Relaxed structures from a DFT study of Cl at the coincidence interface of Rh(111) with TiN(001)

They can include metastable forms and reference structures, such as a clean host or a free molecule. Learned potentials proposed many of the starting structures, and made any amorphous part.

A slab (ClN44Rh96Ti44), relaxed in r2SCAN with the first 38 atoms held:
185
Lattice="-2.6874 9.3093 0 -10.7495 0 0 0 0 32.61" pbc="T T F"
N -4.193 0.887 12.735
N -5.904 3.469 12.844
N -7.606 6.022 12.847
N -11.761 6.814 12.827
N -0.064 0.025 12.911
Ti -2.164 0.435 12.9
Ti -6.222 1.343 12.895
N -8.317 1.757 12.895
N -1.761 2.547 12.899
Ti -3.831 2.932 12.887
Ti -7.936 3.831 12.899
N -10.029 4.297 12.882
N -3.457 5.067 12.876
Ti -5.543 5.539 12.877
Ti -9.648 6.369 12.945
Ti -3.11 7.27 12.93
N -5.158 7.612 12.86
Ti -7.256 8.15 12.896
N -9.307 8.539 12.862
Ti -10.439 2.173 12.973
Ti -1.404 4.754 12.988
Ti -11.348 8.917 12.976
Rh -7.676 2.021 15.012
Rh -2.211 2.111 14.989
Rh -6.253 4.283 15.011
Rh -3.568 4.478 14.965
Rh -7.611 6.613 14.961
Rh -4.902 6.829 14.988
Rh -8.946 8.991 14.985
Rh -3.489 9.085 15.049
Rh -9.053 4.38 15.123
Rh -4.891 2.052 15.178
Rh -2.175 6.724 15.238
Rh -6.227 9.084 15.172
Rh -10.323 6.718 15.317
Rh -10.283 2.064 15.375
Rh -11.627 4.394 15.357
Rh -11.631 9.037 15.354
N -2.106 0.466 6.51
N -6.268 1.318 6.504
N -10.417 2.161 6.523
N -3.818 3.008 6.506
N -7.977 3.856 6.516
N -1.376 4.698 6.519
N -5.529 5.545 6.509
N -9.686 6.393 6.515
N -3.085 7.236 6.518
N -7.241 8.084 6.501
N -11.396 8.932 6.517
Ti -0.032 0.046 6.688
Ti -4.186 0.891 6.657
Ti -8.344 1.738 6.686
Ti -1.737 2.585 6.685
Ti -5.9 3.433 6.671
Ti -10.052 4.276 6.686
Ti -3.448 5.12 6.681
Ti -7.612 5.971 6.677
Ti -11.761 6.815 6.679
Ti -5.159 7.658 6.674
Ti -9.324 8.509 6.676
N -4.187 0.891 8.623
N -5.896 3.43 8.644
N -5.164 7.662 8.65
N -0.032 0.045 8.668
Ti -2.11 0.463 8.67
Ti -6.264 1.319 8.665
N -8.343 1.737 8.664
Ti -10.416 2.161 8.694
N -1.741 2.583 8.665
Ti -3.819 3.006 8.666
Ti -7.976 3.855 8.678
N -10.052 4.276 8.664
Ti -1.374 4.699 8.682
N -3.451 5.123 8.662
Ti -5.529 5.547 8.669
N -7.609 5.969 8.653
Ti -9.687 6.393 8.678
N -11.759 6.815 8.655
Ti -3.084 7.235 8.68
Ti -7.241 8.087 8.661
N -9.321 8.508 8.651
Ti -11.398 8.932 8.684
Ti -4.185 0.886 10.699
Ti -5.901 3.45 10.719
Ti -7.619 5.996 10.734
Ti -5.155 7.638 10.73
Ti -9.326 8.521 10.732
Ti -0.033 0.042 10.761
N -2.105 0.458 10.8
N -6.27 1.323 10.791
Ti -8.345 1.738 10.752
N -10.417 2.158 10.836
Ti -1.737 2.578 10.754
N -3.818 3.003 10.791
N -7.976 3.858 10.808
Ti -10.054 4.28 10.769
N -1.373 4.693 10.83
Ti -3.437 5.102 10.754
N -5.529 5.545 10.794
N -9.684 6.399 10.814
Ti -11.759 6.814 10.769
N -3.085 7.234 10.817
N -7.243 8.088 10.789
N -11.397 8.936 10.827
Rh -6.306 1.256 17.311
Rh -3.592 1.291 17.342
Rh -7.64 3.595 17.307
Rh -4.933 3.609 17.324
Rh -6.276 5.913 17.259
Rh -3.606 5.966 17.318
Rh -7.635 8.237 17.3
Rh -4.929 8.285 17.336
Rh -0.924 1.281 17.411
Rh -2.279 3.617 17.378
Rh -8.957 5.931 17.388
Rh -8.947 1.287 17.491
Rh -10.295 3.607 17.501
Rh -11.65 5.929 17.502
Rh -13.005 8.257 17.453
Rh -10.293 8.272 17.463
Rh -4.936 0.496 19.528
Rh -6.281 2.831 19.524
Rh -3.606 2.834 19.529
Rh -7.608 5.154 19.527
Rh -4.941 5.16 19.5
Rh -6.279 7.476 19.507
Rh -10.319 0.5 19.605
Rh -7.605 0.503 19.606
Rh -2.263 0.501 19.555
Rh -8.948 2.83 19.615
Rh -0.922 2.829 19.592
Rh -10.295 5.161 19.621
Rh -2.276 5.163 19.585
Rh -11.653 7.487 19.62
Rh -8.946 7.48 19.573
Rh -3.616 7.488 19.564
Rh -4.933 2.051 21.747
Rh -4.943 6.704 21.748
Rh -10.317 2.059 21.794
Rh -7.608 2.056 21.786
Rh -2.269 2.054 21.754
Rh -11.659 4.374 21.773
Rh -8.956 4.382 21.783
Rh -6.275 4.373 21.757
Rh -3.604 4.38 21.758
Rh -10.306 6.707 21.796
Rh -7.614 6.701 21.762
Rh -2.251 6.703 21.784
Rh -11.652 9.041 21.793
Rh -8.956 9.036 21.781
Rh -6.285 9.031 21.754
Rh -3.602 9.037 21.778
Rh -3.597 1.27 23.934
Rh -4.939 3.594 23.94
Rh -2.253 3.603 23.936
Rh -6.276 5.926 23.941
Rh -3.601 5.929 23.939
Rh -7.621 8.253 23.948
Rh -4.941 8.253 23.94
Rh -8.964 1.279 23.96
Rh -6.291 1.264 23.991
Rh -0.893 1.268 23.978
Rh -10.311 3.612 23.953
Rh -7.616 3.603 23.957
Rh -8.959 5.934 23.957
Rh -11.657 5.952 23.989
Rh -13 8.26 23.951
Rh -10.309 8.263 23.961
Rh -10.355 0.528 26.139
Rh -4.918 0.491 26.108
Rh -2.265 0.501 26.095
Rh -6.266 2.833 26.109
Rh -3.595 2.824 26.093
Rh -0.919 2.838 26.096
Rh -8.964 2.868 26.103
Rh -4.938 5.142 26.099
Rh -2.262 5.141 26.099
Rh -10.307 5.151 26.107
Rh -7.612 5.152 26.11
Rh -11.659 7.436 26.143
Rh -8.932 7.462 26.106
Rh -6.275 7.474 26.103
Rh -3.627 7.463 26.092
Rh -7.577 0.523 26.15
Cl -11.663 9.042 27.979

A slab (ClN44Rh96Ti44), relaxed in r2SCAN with the first 38 atoms held:
185
Lattice="-2.6874 9.3093 0 -10.7495 0 0 0 0 32.61" pbc="T T F"
N -4.193 0.887 12.735
N -5.904 3.469 12.844
N -7.606 6.022 12.847
N -11.761 6.814 12.827
N -0.064 0.025 12.911
Ti -2.164 0.435 12.9
Ti -6.222 1.343 12.895
N -8.317 1.757 12.895
N -1.761 2.547 12.899
Ti -3.831 2.932 12.887
Ti -7.936 3.831 12.899
N -10.029 4.297 12.882
N -3.457 5.067 12.876
Ti -5.543 5.539 12.877
Ti -9.648 6.369 12.945
Ti -3.11 7.27 12.93
N -5.158 7.612 12.86
Ti -7.256 8.15 12.896
N -9.307 8.539 12.862
Ti -10.439 2.173 12.973
Ti -1.404 4.754 12.988
Ti -11.348 8.917 12.976
Rh -7.676 2.021 15.012
Rh -2.211 2.111 14.989
Rh -6.253 4.283 15.011
Rh -3.568 4.478 14.965
Rh -7.611 6.613 14.961
Rh -4.902 6.829 14.988
Rh -8.946 8.991 14.985
Rh -3.489 9.085 15.049
Rh -9.053 4.38 15.123
Rh -4.891 2.052 15.178
Rh -2.175 6.724 15.238
Rh -6.227 9.084 15.172
Rh -10.323 6.718 15.317
Rh -10.283 2.064 15.375
Rh -11.627 4.394 15.357
Rh -11.631 9.037 15.354
N -2.106 0.466 6.51
N -6.268 1.318 6.505
N -10.417 2.161 6.524
N -3.818 3.008 6.507
N -7.977 3.856 6.516
N -1.376 4.698 6.519
N -5.529 5.545 6.509
N -9.686 6.393 6.515
N -3.086 7.236 6.518
N -7.241 8.084 6.502
N -11.396 8.932 6.517
Ti -0.032 0.046 6.689
Ti -4.185 0.891 6.657
Ti -8.344 1.738 6.686
Ti -1.737 2.585 6.685
Ti -5.9 3.433 6.671
Ti -10.052 4.276 6.686
Ti -3.448 5.12 6.682
Ti -7.612 5.971 6.677
Ti -11.761 6.815 6.679
Ti -5.159 7.658 6.674
Ti -9.324 8.509 6.676
N -4.187 0.891 8.623
N -5.896 3.43 8.644
N -5.164 7.662 8.65
N -0.032 0.045 8.669
Ti -2.11 0.463 8.67
Ti -6.264 1.319 8.665
N -8.343 1.737 8.664
Ti -10.416 2.161 8.695
N -1.741 2.583 8.665
Ti -3.819 3.006 8.666
Ti -7.976 3.856 8.678
N -10.052 4.276 8.664
Ti -1.374 4.699 8.682
N -3.451 5.123 8.663
Ti -5.529 5.547 8.669
N -7.609 5.969 8.653
Ti -9.687 6.393 8.678
N -11.759 6.815 8.655
Ti -3.084 7.234 8.68
Ti -7.24 8.087 8.661
N -9.321 8.508 8.651
Ti -11.398 8.932 8.684
Ti -4.185 0.886 10.699
Ti -5.901 3.45 10.719
Ti -7.619 5.996 10.734
Ti -5.155 7.638 10.73
Ti -9.326 8.521 10.732
Ti -0.032 0.042 10.761
N -2.105 0.458 10.8
N -6.27 1.323 10.792
Ti -8.345 1.738 10.752
N -10.417 2.158 10.837
Ti -1.737 2.578 10.755
N -3.817 3.003 10.791
N -7.976 3.858 10.808
Ti -10.054 4.28 10.768
N -1.373 4.693 10.83
Ti -3.437 5.101 10.754
N -5.529 5.545 10.794
N -9.684 6.399 10.814
Ti -11.759 6.814 10.769
N -3.085 7.234 10.817
N -7.243 8.088 10.789
N -11.397 8.936 10.827
Rh -6.307 1.257 17.311
Rh -3.594 1.291 17.345
Rh -7.642 3.595 17.307
Rh -4.935 3.611 17.323
Rh -6.278 5.914 17.262
Rh -3.607 5.964 17.317
Rh -7.637 8.238 17.299
Rh -4.933 8.283 17.336
Rh -0.929 1.276 17.404
Rh -2.279 3.617 17.378
Rh -8.958 5.931 17.391
Rh -8.949 1.287 17.491
Rh -10.298 3.606 17.501
Rh -11.652 5.93 17.504
Rh -13.006 8.256 17.456
Rh -10.294 8.272 17.462
Rh -4.937 0.498 19.529
Rh -6.279 2.831 19.526
Rh -3.609 2.831 19.539
Rh -7.608 5.152 19.531
Rh -4.945 5.156 19.503
Rh -6.282 7.474 19.508
Rh -10.323 0.504 19.601
Rh -7.606 0.508 19.604
Rh -2.268 0.506 19.552
Rh -8.948 2.832 19.617
Rh -0.925 2.829 19.593
Rh -10.294 5.153 19.619
Rh -2.278 5.159 19.584
Rh -11.654 7.486 19.617
Rh -8.945 7.478 19.572
Rh -3.621 7.488 19.56
Rh -4.944 6.705 21.745
Rh -4.943 2.047 21.764
Rh -10.313 2.059 21.792
Rh -7.616 2.05 21.787
Rh -2.263 2.05 21.762
Rh -11.662 4.384 21.779
Rh -8.961 4.387 21.787
Rh -6.273 4.377 21.765
Rh -3.605 4.38 21.754
Rh -10.309 6.714 21.789
Rh -7.616 6.701 21.77
Rh -2.256 6.706 21.785
Rh -11.657 9.039 21.79
Rh -8.961 9.027 21.771
Rh -6.287 9.028 21.753
Rh -3.601 9.031 21.772
Rh -3.599 1.27 23.939
Rh -0.913 1.277 23.942
Rh -7.618 3.604 23.944
Rh -2.258 3.601 23.941
Rh -3.609 5.924 23.936
Rh -13.005 8.262 23.949
Rh -7.622 8.254 23.95
Rh -4.947 8.252 23.939
Rh -8.97 1.291 23.977
Rh -6.276 1.284 23.973
Rh -10.305 3.601 23.972
Rh -4.947 3.593 23.963
Rh -11.654 5.929 23.95
Rh -8.952 5.928 23.975
Rh -6.288 5.922 23.962
Rh -10.308 8.266 23.957
Rh -10.325 0.493 26.102
Rh -7.625 0.467 26.103
Rh -4.926 0.485 26.107
Rh -2.252 0.493 26.095
Rh -3.583 2.816 26.097
Rh -0.922 2.828 26.096
Rh -10.344 5.176 26.096
Rh -4.908 5.163 26.093
Rh -2.255 5.155 26.095
Rh -11.667 7.485 26.101
Rh -8.97 7.488 26.108
Rh -6.271 7.484 26.104
Rh -3.596 7.483 26.095
Rh -8.989 2.821 26.159
Rh -6.258 2.807 26.162
Rh -7.621 5.174 26.161
Cl -7.61 3.608 28.033

A slab (ClN44Rh95Ti44), relaxed in r2SCAN with the first 38 atoms held:
184
Lattice="-2.6874 9.3093 0 -10.7495 0 0 0 0 32.61" pbc="T T F"
N -4.193 0.887 12.735
N -5.904 3.469 12.844
N -7.606 6.022 12.847
N -11.761 6.814 12.827
N -0.064 0.025 12.911
Ti -2.164 0.435 12.9
Ti -6.222 1.343 12.895
N -8.317 1.757 12.895
N -1.761 2.547 12.899
Ti -3.831 2.932 12.887
Ti -7.936 3.831 12.899
N -10.029 4.297 12.882
N -3.457 5.067 12.876
Ti -5.543 5.539 12.877
Ti -9.648 6.369 12.945
Ti -3.11 7.27 12.93
N -5.158 7.612 12.86
Ti -7.256 8.15 12.896
N -9.307 8.539 12.862
Ti -10.439 2.173 12.973
Ti -1.404 4.754 12.988
Ti -11.348 8.917 12.976
Rh -7.676 2.021 15.012
Rh -2.211 2.111 14.989
Rh -6.253 4.283 15.011
Rh -3.568 4.478 14.965
Rh -7.611 6.613 14.961
Rh -4.902 6.829 14.988
Rh -8.946 8.991 14.985
Rh -3.489 9.085 15.049
Rh -9.053 4.38 15.123
Rh -4.891 2.052 15.178
Rh -2.175 6.724 15.238
Rh -6.227 9.084 15.172
Rh -10.323 6.718 15.317
Rh -10.283 2.064 15.375
Rh -11.627 4.394 15.357
Rh -11.631 9.037 15.354
Cl -5.905 3.435 4.092
Ti -5.9 3.434 6.444
N -2.104 0.467 6.519
N -6.27 1.296 6.548
N -10.416 2.162 6.532
N -1.378 4.699 6.528
N -9.689 6.392 6.524
N -3.087 7.238 6.527
N -7.242 8.084 6.512
N -11.396 8.931 6.526
N -3.8 3.003 6.551
N -7.995 3.861 6.562
N -5.528 5.566 6.553
Ti -0.028 0.048 6.687
Ti -4.192 0.902 6.651
Ti -8.337 1.745 6.677
Ti -1.736 2.583 6.687
Ti -10.056 4.277 6.688
Ti -3.457 5.114 6.673
Ti -7.607 5.961 6.67
Ti -11.765 6.812 6.678
Ti -5.161 7.666 6.674
Ti -9.322 8.503 6.677
N -4.187 0.892 8.62
N -5.898 3.432 8.614
N -7.609 5.969 8.65
N -5.166 7.659 8.649
N -0.031 0.047 8.668
Ti -2.108 0.471 8.669
Ti -6.259 1.351 8.66
N -8.341 1.737 8.66
Ti -10.411 2.161 8.695
N -1.745 2.587 8.665
Ti -3.847 3.011 8.662
Ti -7.949 3.85 8.675
N -10.049 4.272 8.664
Ti -1.38 4.7 8.683
N -3.453 5.124 8.658
Ti -5.535 5.518 8.665
Ti -9.689 6.384 8.677
N -11.761 6.813 8.655
Ti -3.087 7.238 8.678
Ti -7.241 8.087 8.659
N -9.319 8.511 8.65
Ti -11.396 8.928 8.683
Ti -4.187 0.888 10.698
Ti -8.344 1.739 10.75
Ti -5.9 3.448 10.739
Ti -7.617 5.994 10.733
Ti -5.157 7.644 10.729
Ti -9.324 8.516 10.732
Ti -0.032 0.041 10.761
N -2.106 0.459 10.8
N -6.27 1.326 10.791
N -10.416 2.158 10.837
Ti -1.736 2.575 10.754
N -3.821 3.005 10.791
N -7.974 3.857 10.808
Ti -10.057 4.283 10.769
N -1.374 4.692 10.83
Ti -3.438 5.101 10.752
N -5.529 5.543 10.794
N -9.684 6.398 10.815
Ti -11.759 6.814 10.769
N -3.086 7.234 10.817
N -7.243 8.088 10.789
N -11.396 8.937 10.826
Rh -6.307 1.253 17.309
Rh -3.595 1.292 17.346
Rh -7.641 3.593 17.303
Rh -4.936 3.612 17.32
Rh -6.279 5.914 17.259
Rh -3.61 5.964 17.315
Rh -7.637 8.243 17.305
Rh -4.933 8.284 17.335
Rh -0.929 1.277 17.403
Rh -2.281 3.617 17.374
Rh -8.959 5.931 17.388
Rh -8.949 1.285 17.49
Rh -10.298 3.606 17.5
Rh -11.653 5.929 17.502
Rh -13.007 8.255 17.452
Rh -10.295 8.267 17.472
Rh -4.937 0.504 19.538
Rh -2.267 0.503 19.549
Rh -6.28 2.832 19.518
Rh -3.608 2.835 19.535
Rh -7.607 5.152 19.524
Rh -4.942 5.158 19.507
Rh -6.279 7.473 19.504
Rh -10.322 0.502 19.599
Rh -7.605 0.501 19.6
Rh -8.948 2.831 19.611
Rh -0.927 2.831 19.591
Rh -10.297 5.157 19.616
Rh -2.28 5.157 19.581
Rh -11.66 7.482 19.625
Rh -8.94 7.476 19.581
Rh -3.621 7.486 19.56
Rh -4.94 2.047 21.753
Rh -10.314 2.06 21.785
Rh -7.613 2.056 21.774
Rh -2.265 2.051 21.758
Rh -11.662 4.384 21.78
Rh -8.952 4.384 21.78
Rh -6.272 4.375 21.762
Rh -3.612 4.381 21.759
Rh -10.304 6.706 21.796
Rh -7.613 6.7 21.758
Rh -4.946 6.697 21.753
Rh -2.257 6.707 21.773
Rh -11.655 9.042 21.794
Rh -8.96 9.032 21.784
Rh -6.284 9.026 21.755
Rh -3.602 9.03 21.768
Rh -6.271 1.28 23.946
Rh -3.599 1.271 23.931
Rh -0.914 1.277 23.936
Rh -10.312 3.611 23.949
Rh -2.269 3.611 23.939
Rh -7.618 8.247 23.944
Rh -4.942 8.233 23.94
Rh -13.005 8.257 23.94
Rh -8.963 1.287 23.952
Rh -7.606 3.607 23.958
Rh -4.937 3.633 23.989
Rh -11.664 5.94 23.95
Rh -8.952 5.933 23.953
Rh -6.25 5.903 23.986
Rh -3.624 5.913 23.983
Rh -10.308 8.259 23.956
Rh -10.32 0.499 26.094
Rh -7.62 0.512 26.107
Rh -4.929 0.491 26.1
Rh -2.256 0.498 26.093
Rh -8.969 2.82 26.105
Rh -6.287 2.8 26.085
Rh -3.584 2.805 26.069
Rh -0.912 2.83 26.095
Rh -10.314 5.159 26.103
Rh -7.65 5.155 26.089
Rh -2.229 5.153 26.075
Rh -11.661 7.501 26.098
Rh -8.967 7.484 26.104
Rh -6.29 7.483 26.077
Rh -3.587 7.505 26.071
